Relaxed structures from a DFT study of Pd on Mo's site at the 1/2⟨111⟩ edge dislocation in Mo (Im-3m)

They can include metastable forms and reference structures, such as a clean host or a free molecule. Learned potentials proposed many of the starting structures, and made any amorphous part.

The defect in the dipole's cell (Mo608Pd), relaxed in PBEsol with the first 428 atoms held:
609
Lattice="39.4671 0 0 0.48 30.9928 -2.5555 0 0 7.6665" pbc="T T T"
Mo 0.737 15.525 -1.279
Mo 19.166 15.548 -1.276
Mo 3.352 15.666 -1.283
Mo 16.553 15.688 -1.271
Mo 5.978 15.79 -1.285
Mo 13.926 15.808 -1.269
Mo 8.623 15.868 -1.281
Mo 11.278 15.875 -1.274
Mo 3.249 20.169 -1.292
Mo 16.651 20.191 -1.264
Mo 5.921 20.255 -1.288
Mo 8.605 20.305 -1.281
Mo 11.294 20.31 -1.274
Mo 13.979 20.27 -1.267
Mo 19.516 24.539 -1.283
Mo 39.84 24.508 -1.276
Mo 3.116 24.606 -1.279
Mo 16.776 24.633 -1.279
Mo 5.853 24.684 -1.278
Mo 8.585 24.732 -1.278
Mo 11.314 24.739 -1.277
Mo 14.043 24.704 -1.277
Mo 22.545 28.731 -1.287
Mo 36.798 28.696 -1.271
Mo 39.632 28.833 -1.274
Mo 19.711 28.874 -1.284
Mo 2.982 28.958 -1.275
Mo 16.897 29.002 -1.282
Mo 5.782 29.067 -1.276
Mo 8.563 29.141 -1.276
Mo 14.105 29.103 -1.283
Mo 11.332 29.156 -1.281
Mo 7.921 9.15 -0.061
Mo 0.536 0.027 -0.001
Mo 17.433 0.123 -0.001
Mo 3.369 0.162 -0.002
Mo 6.193 0.287 -0.003
Mo 14.602 0.259 -0.001
Mo 8.998 0.365 -0.001
Mo 11.792 0.355 -0.001
Mo 26 4.092 0.002
Mo 28.751 4.053 -0.001
Mo 31.499 4.063 -0.003
Mo 34.255 4.121 -0.004
Mo 23.237 4.174 0.003
Mo 37.024 4.211 -0.005
Mo 0.342 4.321 -0.009
Mo 20.457 4.281 0.006
Mo 3.151 4.448 -0.015
Mo 17.654 4.41 0.012
Mo 6.005 4.602 -0.018
Mo 14.806 4.567 0.015
Mo 11.882 4.737 0
Mo 8.942 4.756 -0.001
Mo 26.061 8.509 -0.007
Mo 28.769 8.474 -0.003
Mo 31.477 8.481 0.001
Mo 34.185 8.527 0.005
Mo 23.36 8.578 -0.009
Mo 36.887 8.604 0.007
Mo 20.668 8.673 -0.008
Mo 39.581 8.703 0.005
Mo 2.783 8.817 0
Mo 17.996 8.785 -0.003
Mo 15.368 8.926 0.015
Mo 5.402 8.957 -0.021
Mo 10.372 9.237 0.008
Mo 20.845 13.179 -0.012
Mo 39.395 13.207 0.009
Mo 2.541 13.349 0.006
Mo 18.233 13.32 -0.008
Mo 5.145 13.5 0.004
Mo 15.631 13.474 -0.004
Mo 7.76 13.626 0.002
Mo 13.021 13.609 -0.001
Mo 10.391 13.67 0
Mo 2.426 17.883 -0.013
Mo 18.353 17.864 0.012
Mo 5.066 17.995 -0.012
Mo 15.719 17.981 0.014
Mo 7.724 18.072 -0.007
Mo 10.396 18.096 0.002
Mo 13.065 18.064 0.01
Mo 2.286 22.367 -0.008
Mo 15.813 22.448 0.007
Mo 18.508 22.36 0.006
Mo 4.986 22.452 -0.007
Mo 7.693 22.509 -0.004
Mo 10.401 22.529 0.001
Mo 13.109 22.507 0.004
Mo 21.483 26.634 -0.013
Mo 38.8 26.642 0.008
Mo 2.124 26.756 0.004
Mo 18.688 26.756 -0.007
Mo 4.898 26.854 0.002
Mo 7.657 26.924 0.001
Mo 10.407 26.95 0
Mo 13.156 26.926 -0.003
Mo 15.914 26.857 -0.004
Mo 30.145 30.628 -0.002
Mo 27.348 30.669 -0.003
Mo 32.944 30.681 0
Mo 24.531 30.783 -0.001
Mo 35.763 30.797 -0.001
Mo 21.696 30.924 -0.001
Mo 38.594 30.931 -0.001
Mo 12.836 9.119 0.058
Mo 4.847 6.682 1.25
Mo 7.726 6.818 1.226
Mo 30.587 1.847 1.276
Mo 25.041 1.926 1.281
Mo 27.819 1.855 1.279
Mo 33.362 1.905 1.274
Mo 22.242 2.038 1.281
Mo 36.157 2.006 1.274
Mo 38.969 2.127 1.272
Mo 19.421 2.17 1.283
Mo 2.33 2.26 1.269
Mo 16.58 2.319 1.285
Mo 5.179 2.408 1.269
Mo 8.033 2.543 1.271
Mo 13.721 2.477 1.281
Mo 10.875 2.571 1.279
Mo 25.12 6.316 1.276
Mo 27.85 6.268 1.276
Mo 30.578 6.262 1.276
Mo 33.309 6.298 1.277
Mo 22.385 6.396 1.278
Mo 36.044 6.367 1.277
Mo 19.643 6.496 1.283
Mo 38.785 6.46 1.275
Mo 2.066 6.567 1.267
Mo 16.886 6.612 1.296
Mo 14.068 6.742 1.31
Mo 11.056 6.852 1.3
Mo 22.534 10.842 1.262
Mo 38.594 10.906 1.29
Mo 1.764 11.03 1.288
Mo 19.887 10.957 1.265
Mo 17.268 11.093 1.27
Mo 4.369 11.178 1.281
Mo 14.681 11.264 1.281
Mo 6.945 11.353 1.271
Mo 12.107 11.42 1.286
Mo 9.524 11.462 1.274
Mo 1.608 15.573 1.275
Mo 17.425 15.642 1.284
Mo 4.225 15.71 1.271
Mo 6.857 15.822 1.271
Mo 14.804 15.772 1.287
Mo 9.509 15.879 1.276
Mo 12.163 15.86 1.284
Mo 1.477 20.097 1.264
Mo 4.138 20.201 1.263
Mo 14.872 20.248 1.29
Mo 17.538 20.157 1.291
Mo 6.814 20.276 1.27
Mo 9.502 20.311 1.276
Mo 12.19 20.302 1.284
Mo 1.288 24.542 1.279
Mo 4.029 24.635 1.277
Mo 17.689 24.604 1.276
Mo 6.765 24.704 1.276
Mo 9.495 24.739 1.278
Mo 12.223 24.732 1.278
Mo 14.953 24.684 1.278
Mo 23.495 28.68 1.269
Mo 37.745 28.743 1.284
Mo 20.653 28.828 1.27
Mo 1.106 28.876 1.282
Mo 3.917 28.997 1.28
Mo 17.833 28.961 1.272
Mo 6.712 29.097 1.28
Mo 12.255 29.145 1.275
Mo 15.033 29.074 1.272
Mo 9.486 29.154 1.278
Mo 37.95 4.246 2.55
Mo 1.275 4.361 2.545
Mo 4.096 4.495 2.539
Mo 6.971 4.659 2.537
Mo 26.964 8.493 2.55
Mo 21.564 8.639 2.547
Mo 24.26 8.552 2.547
Mo 6.254 9.014 2.521
Mo 8.748 9.203 2.507
Mo 19.102 13.271 2.546
Mo 3.303 17.923 2.542
Mo 5.95 18.025 2.544
Mo 3.185 22.398 2.547
Mo 5.887 22.475 2.549
Mo 19.617 26.718 2.547
Mo 1.48 0.072 2.554
Mo 18.378 0.075 2.554
Mo 4.312 0.206 2.554
Mo 15.544 0.216 2.554
Mo 7.13 0.321 2.553
Mo 12.727 0.331 2.556
Mo 9.93 0.373 2.554
Mo 24.16 4.143 2.558
Mo 26.917 4.074 2.557
Mo 29.666 4.051 2.554
Mo 32.417 4.078 2.552
Mo 35.176 4.148 2.552
Mo 21.386 4.243 2.561
Mo 18.592 4.365 2.566
Mo 15.761 4.51 2.57
Mo 12.871 4.684 2.567
Mo 9.923 4.78 2.555
Mo 29.671 8.472 2.554
Mo 32.38 8.492 2.558
Mo 35.087 8.55 2.561
Mo 37.787 8.635 2.562
Mo 1.008 8.739 2.56
Mo 18.882 8.746 2.551
Mo 3.665 8.86 2.552
Mo 16.235 8.876 2.562
Mo 13.665 9.045 2.599
Mo 11.18 9.222 2.593
Mo 0.801 13.253 2.564
Mo 3.409 13.399 2.561
Mo 16.498 13.422 2.551
Mo 6.015 13.547 2.559
Mo 13.892 13.569 2.553
Mo 8.635 13.652 2.557
Mo 11.269 13.661 2.556
Mo 16.6 17.945 2.569
Mo 13.952 18.041 2.567
Mo 8.614 18.086 2.55
Mo 11.287 18.092 2.56
Mo 16.712 22.421 2.562
Mo 8.596 22.52 2.553
Mo 11.304 22.526 2.557
Mo 14.012 22.491 2.56
Mo 39.732 26.682 2.562
Mo 3.05 26.791 2.558
Mo 16.837 26.826 2.55
Mo 5.819 26.882 2.557
Mo 8.574 26.938 2.556
Mo 11.323 26.948 2.554
Mo 14.074 26.907 2.552
Mo 28.282 30.645 2.554
Mo 31.076 30.636 2.555
Mo 25.472 30.74 2.554
Mo 33.881 30.716 2.556
Mo 36.706 30.841 2.555
Mo 22.642 30.876 2.555
Mo 39.539 30.976 2.555
Mo 28.742 1.844 3.833
Mo 25.969 1.896 3.836
Mo 31.511 1.86 3.83
Mo 34.292 1.935 3.829
Mo 23.177 1.997 3.836
Mo 37.092 2.045 3.829
Mo 20.364 2.124 3.837
Mo 0.443 2.17 3.827
Mo 3.277 2.308 3.824
Mo 17.53 2.267 3.84
Mo 14.674 2.425 3.839
Mo 6.132 2.458 3.825
Mo 8.98 2.568 3.826
Mo 11.822 2.555 3.837
Mo 26.031 6.296 3.831
Mo 28.759 6.262 3.831
Mo 31.488 6.269 3.831
Mo 34.22 6.318 3.832
Mo 23.297 6.366 3.832
Mo 36.957 6.397 3.832
Mo 0.233 6.494 3.828
Mo 20.558 6.461 3.835
Mo 2.987 6.605 3.816
Mo 17.809 6.572 3.845
Mo 5.788 6.724 3.801
Mo 8.73 6.847 3.791
Mo 36.823 10.834 3.845
Mo 20.767 10.916 3.819
Mo 39.476 10.945 3.845
Mo 18.138 11.045 3.824
Mo 2.636 11.076 3.842
Mo 5.231 11.236 3.833
Mo 15.54 11.203 3.832
Mo 7.805 11.399 3.826
Mo 12.967 11.376 3.841
Mo 10.387 11.468 3.835
Mo 2.48 15.62 3.828
Mo 18.296 15.595 3.837
Mo 15.679 15.732 3.841
Mo 5.101 15.752 3.825
Mo 7.739 15.848 3.828
Mo 13.045 15.837 3.841
Mo 10.394 15.881 3.835
Mo 2.362 20.134 3.819
Mo 18.423 20.121 3.846
Mo 5.028 20.23 3.821
Mo 15.762 20.221 3.846
Mo 7.709 20.293 3.827
Mo 10.398 20.313 3.834
Mo 13.085 20.288 3.841
Mo 2.202 24.575 3.833
Mo 18.602 24.572 3.83
Mo 4.942 24.661 3.832
Mo 7.675 24.72 3.832
Mo 10.405 24.741 3.833
Mo 13.133 24.72 3.833
Mo 15.864 24.66 3.832
Mo 35.848 28.646 3.84
Mo 21.598 28.781 3.825
Mo 38.689 28.789 3.839
Mo 2.045 28.918 3.836
Mo 18.771 28.919 3.827
Mo 4.851 29.034 3.835
Mo 15.964 29.04 3.828
Mo 7.638 29.122 3.835
Mo 13.179 29.128 3.829
Mo 10.409 29.159 3.832
Mo 15.018 6.695 3.86
Mo 12.106 6.833 3.881
Mo 19.324 0.027 5.11
Mo 2.425 0.117 5.11
Mo 5.254 0.248 5.109
Mo 16.488 0.17 5.109
Mo 8.065 0.348 5.109
Mo 13.663 0.298 5.111
Mo 10.86 0.369 5.109
Mo 25.081 4.116 5.113
Mo 27.834 4.061 5.111
Mo 30.582 4.054 5.108
Mo 33.335 4.097 5.107
Mo 22.313 4.207 5.115
Mo 36.099 4.179 5.106
Mo 19.526 4.322 5.119
Mo 38.878 4.283 5.103
Mo 2.211 4.403 5.099
Mo 5.047 4.546 5.093
Mo 16.71 4.458 5.126
Mo 13.843 4.626 5.127
Mo 7.948 4.712 5.099
Mo 10.895 4.772 5.108
Mo 25.16 8.528 5.103
Mo 27.866 8.482 5.106
Mo 30.574 8.474 5.11
Mo 33.283 8.508 5.114
Mo 22.462 8.607 5.102
Mo 35.988 8.576 5.117
Mo 19.774 8.708 5.104
Mo 38.685 8.668 5.117
Mo 1.898 8.776 5.114
Mo 17.114 8.829 5.112
Mo 4.54 8.907 5.101
Mo 14.512 8.981 5.139
Mo 7.095 9.082 5.061
Mo 9.574 9.234 5.087
Mo 19.972 13.224 5.099
Mo 38.521 13.163 5.121
Mo 1.672 13.3 5.119
Mo 4.277 13.45 5.115
Mo 17.365 13.37 5.104
Mo 14.762 13.523 5.107
Mo 6.886 13.59 5.114
Mo 12.146 13.64 5.111
Mo 9.513 13.667 5.112
Mo 1.55 17.84 5.099
Mo 17.478 17.906 5.124
Mo 4.184 17.96 5.098
Mo 14.837 18.013 5.123
Mo 6.836 18.051 5.101
Mo 9.504 18.094 5.109
Mo 12.177 18.081 5.118
Mo 1.388 22.334 5.103
Mo 4.085 22.426 5.103
Mo 17.611 22.392 5.118
Mo 6.79 22.494 5.105
Mo 9.499 22.527 5.11
Mo 12.207 22.519 5.113
Mo 14.913 22.471 5.117
Mo 1.196 26.72 5.116
Mo 20.548 26.677 5.101
Mo 3.974 26.824 5.113
Mo 17.761 26.792 5.105
Mo 6.739 26.905 5.112
Mo 9.491 26.947 5.111
Mo 12.239 26.94 5.108
Mo 14.993 26.884 5.107
Mo 29.214 30.631 5.111
Mo 26.411 30.701 5.109
Mo 32.009 30.654 5.112
Mo 23.587 30.829 5.11
Mo 34.821 30.755 5.111
Mo 37.65 30.886 5.111
Mo 20.75 30.972 5.11
Mo 12.011 9.179 5.168
Mo 6.746 6.771 6.35
Mo 29.665 1.842 6.388
Mo 26.895 1.872 6.391
Mo 32.435 1.88 6.385
Mo 24.11 1.959 6.391
Mo 35.223 1.969 6.385
Mo 21.304 2.08 6.392
Mo 38.03 2.085 6.383
Mo 1.385 2.214 6.382
Mo 18.477 2.218 6.394
Mo 4.227 2.357 6.38
Mo 15.628 2.372 6.396
Mo 7.084 2.505 6.384
Mo 12.77 2.521 6.391
Mo 9.927 2.575 6.386
Mo 24.209 6.34 6.387
Mo 26.94 6.28 6.386
Mo 29.668 6.26 6.387
Mo 32.398 6.281 6.387
Mo 35.132 6.341 6.387
Mo 21.472 6.427 6.389
Mo 37.871 6.428 6.387
Mo 1.149 6.53 6.381
Mo 18.727 6.533 6.397
Mo 3.913 6.644 6.367
Mo 15.956 6.653 6.412
Mo 13.098 6.794 6.433
Mo 9.837 6.851 6.375
Mo 21.649 10.878 6.373
Mo 37.71 10.868 6.401
Mo 0.888 10.987 6.401
Mo 19.011 11 6.377
Mo 3.505 11.125 6.396
Mo 16.403 11.146 6.383
Mo 6.089 11.297 6.385
Mo 13.826 11.325 6.396
Mo 8.665 11.438 6.381
Mo 11.248 11.452 6.396
Pd 29.688 19.486 -1.284
Mo 27.047 19.634 -1.307
Mo 32.328 19.606 -1.253
Mo 24.521 19.799 -1.287
Mo 34.855 19.767 -1.271
Mo 37.438 19.928 -1.285
Mo 21.933 19.955 -1.273
Mo 0.595 20.057 -1.291
Mo 19.307 20.082 -1.267
Mo 27.97 24.16 -1.333
Mo 25.059 24.304 -1.31
Mo 22.266 24.427 -1.294
Mo 37.085 24.398 -1.262
Mo 28.252 28.445 -1.283
Mo 31.096 28.433 -1.274
Mo 33.943 28.543 -1.273
Mo 25.4 28.574 -1.285
Mo 31.338 24.142 -1.234
Mo 34.281 24.276 -1.246
Mo 26.408 21.95 -0.056
Mo 28.786 12.912 -0.007
Mo 31.459 12.915 0.004
Mo 26.119 12.958 -0.014
Mo 34.122 12.977 0.009
Mo 23.473 13.056 -0.014
Mo 36.768 13.08 0.011
Mo 28.789 17.296 0.025
Mo 26.183 17.434 -0.006
Mo 31.415 17.384 -0.021
Mo 34.057 17.451 0.003
Mo 23.578 17.579 -0.002
Mo 36.663 17.603 -0.004
Mo 20.969 17.727 0.006
Mo 39.271 17.749 -0.009
Mo 28.872 21.815 -0.034
Mo 31.314 21.753 0.036
Mo 33.813 21.999 0.046
Mo 23.839 22.123 -0.015
Mo 36.407 22.143 0.006
Mo 21.19 22.255 0.001
Mo 39.064 22.264 -0.004
Mo 30.153 26.222 -0.004
Mo 27.202 26.317 -0.017
Mo 33.101 26.34 0.016
Mo 24.313 26.489 -0.016
Mo 35.977 26.507 0.014
Mo 27.993 19.582 1.196
Mo 26.007 24.253 1.24
Mo 27.881 10.698 1.271
Mo 30.569 10.689 1.277
Mo 33.258 10.726 1.285
Mo 25.2 10.753 1.264
Mo 35.934 10.802 1.29
Mo 27.904 15.126 1.279
Mo 30.566 15.124 1.28
Mo 25.271 15.232 1.265
Mo 33.207 15.19 1.278
Mo 35.847 15.291 1.287
Mo 22.647 15.357 1.269
Mo 38.463 15.43 1.28
Mo 20.036 15.499 1.276
Mo 30.564 19.543 1.321
Mo 33.123 19.645 1.302
Mo 25.398 19.735 1.271
Mo 35.7 19.825 1.277
Mo 22.805 19.905 1.278
Mo 20.185 20.042 1.288
Mo 38.31 19.973 1.269
Mo 29.013 24.169 1.268
Mo 32.334 24.171 1.323
Mo 35.226 24.322 1.308
Mo 23.189 24.389 1.255
Mo 38.007 24.436 1.288
Mo 20.43 24.503 1.27
Mo 29.199 28.431 1.274
Mo 26.353 28.523 1.272
Mo 32.042 28.458 1.281
Mo 34.895 28.593 1.284
Mo 27.006 12.935 2.545
Mo 24.354 13.021 2.542
Mo 21.719 13.135 2.542
Mo 37.53 17.654 2.55
Mo 0.676 17.795 2.545
Mo 29.702 21.768 2.541
Mo 27.24 21.88 2.49
Mo 24.706 22.075 2.531
Mo 0.491 22.3 2.549
Mo 25.272 26.43 2.539
Mo 22.42 26.589 2.541
Mo 29.676 12.902 2.553
Mo 32.349 12.928 2.561
Mo 35.006 13.009 2.565
Mo 37.646 13.119 2.567
Mo 29.682 17.329 2.554
Mo 27.056 17.397 2.553
Mo 32.31 17.379 2.555
Mo 24.444 17.526 2.553
Mo 34.926 17.501 2.555
Mo 21.841 17.679 2.559
Mo 19.228 17.819 2.565
Mo 32.149 21.846 2.619
Mo 34.669 22.045 2.581
Mo 22.078 22.214 2.553
Mo 37.288 22.187 2.557
Mo 19.406 22.326 2.56
Mo 31.133 26.248 2.551
Mo 28.187 26.271 2.555
Mo 34.063 26.395 2.571
Mo 36.923 26.556 2.569
Mo 26.093 10.731 3.821
Mo 28.779 10.69 3.829
Mo 31.468 10.696 3.834
Mo 34.153 10.747 3.843
Mo 23.421 10.809 3.818
Mo 28.792 15.128 3.826
Mo 31.455 15.117 3.827
Mo 26.154 15.205 3.829
Mo 34.092 15.215 3.842
Mo 23.519 15.31 3.821
Mo 36.72 15.336 3.839
Mo 20.907 15.451 3.829
Mo 39.334 15.477 3.834
Mo 28.81 19.56 3.784
Mo 26.253 19.673 3.805
Mo 33.978 19.703 3.837
Mo 23.674 19.855 3.832
Mo 36.567 19.877 3.83
Mo 21.061 19.999 3.839
Mo 39.184 20.016 3.821
Mo 26.988 24.199 3.789
Mo 30.219 24.166 3.827
Mo 24.117 24.349 3.803
Mo 21.346 24.466 3.822
Mo 38.925 24.473 3.839
Mo 30.149 28.427 3.834
Mo 27.303 28.479 3.829
Mo 32.99 28.497 3.837
Mo 24.447 28.626 3.824
Mo 31.381 19.564 3.909
Mo 33.322 24.223 3.874
Mo 36.159 24.361 3.855
Mo 27.895 12.92 5.102
Mo 30.567 12.909 5.112
Mo 33.237 12.949 5.12
Mo 25.235 12.988 5.097
Mo 35.888 13.042 5.121
Mo 22.595 13.095 5.097
Mo 30.575 17.288 5.083
Mo 27.951 17.399 5.128
Mo 33.185 17.413 5.113
Mo 25.313 17.475 5.105
Mo 22.709 17.629 5.112
Mo 35.793 17.553 5.11
Mo 38.402 17.702 5.103
Mo 20.1 17.774 5.118
Mo 28.074 21.787 5.059
Mo 30.523 21.805 5.127
Mo 25.566 22.031 5.068
Mo 35.532 22.094 5.126
Mo 22.96 22.17 5.104
Mo 38.176 22.228 5.108
Mo 20.299 22.291 5.113
Mo 29.178 26.232 5.114
Mo 32.124 26.286 5.122
Mo 26.23 26.373 5.093
Mo 23.365 26.54 5.095
Mo 35.026 26.455 5.125
Mo 37.863 26.599 5.122
Mo 32.981 21.911 5.171
Mo 26.987 10.713 6.379
Mo 29.674 10.688 6.386
Mo 32.363 10.709 6.393
Mo 24.31 10.779 6.373
Mo 35.044 10.773 6.4
Mo 29.679 15.117 6.385
Mo 27.028 15.165 6.376
Mo 32.332 15.153 6.397
Mo 24.394 15.269 6.378
Mo 34.971 15.251 6.396
Mo 21.777 15.404 6.382
Mo 37.592 15.383 6.393
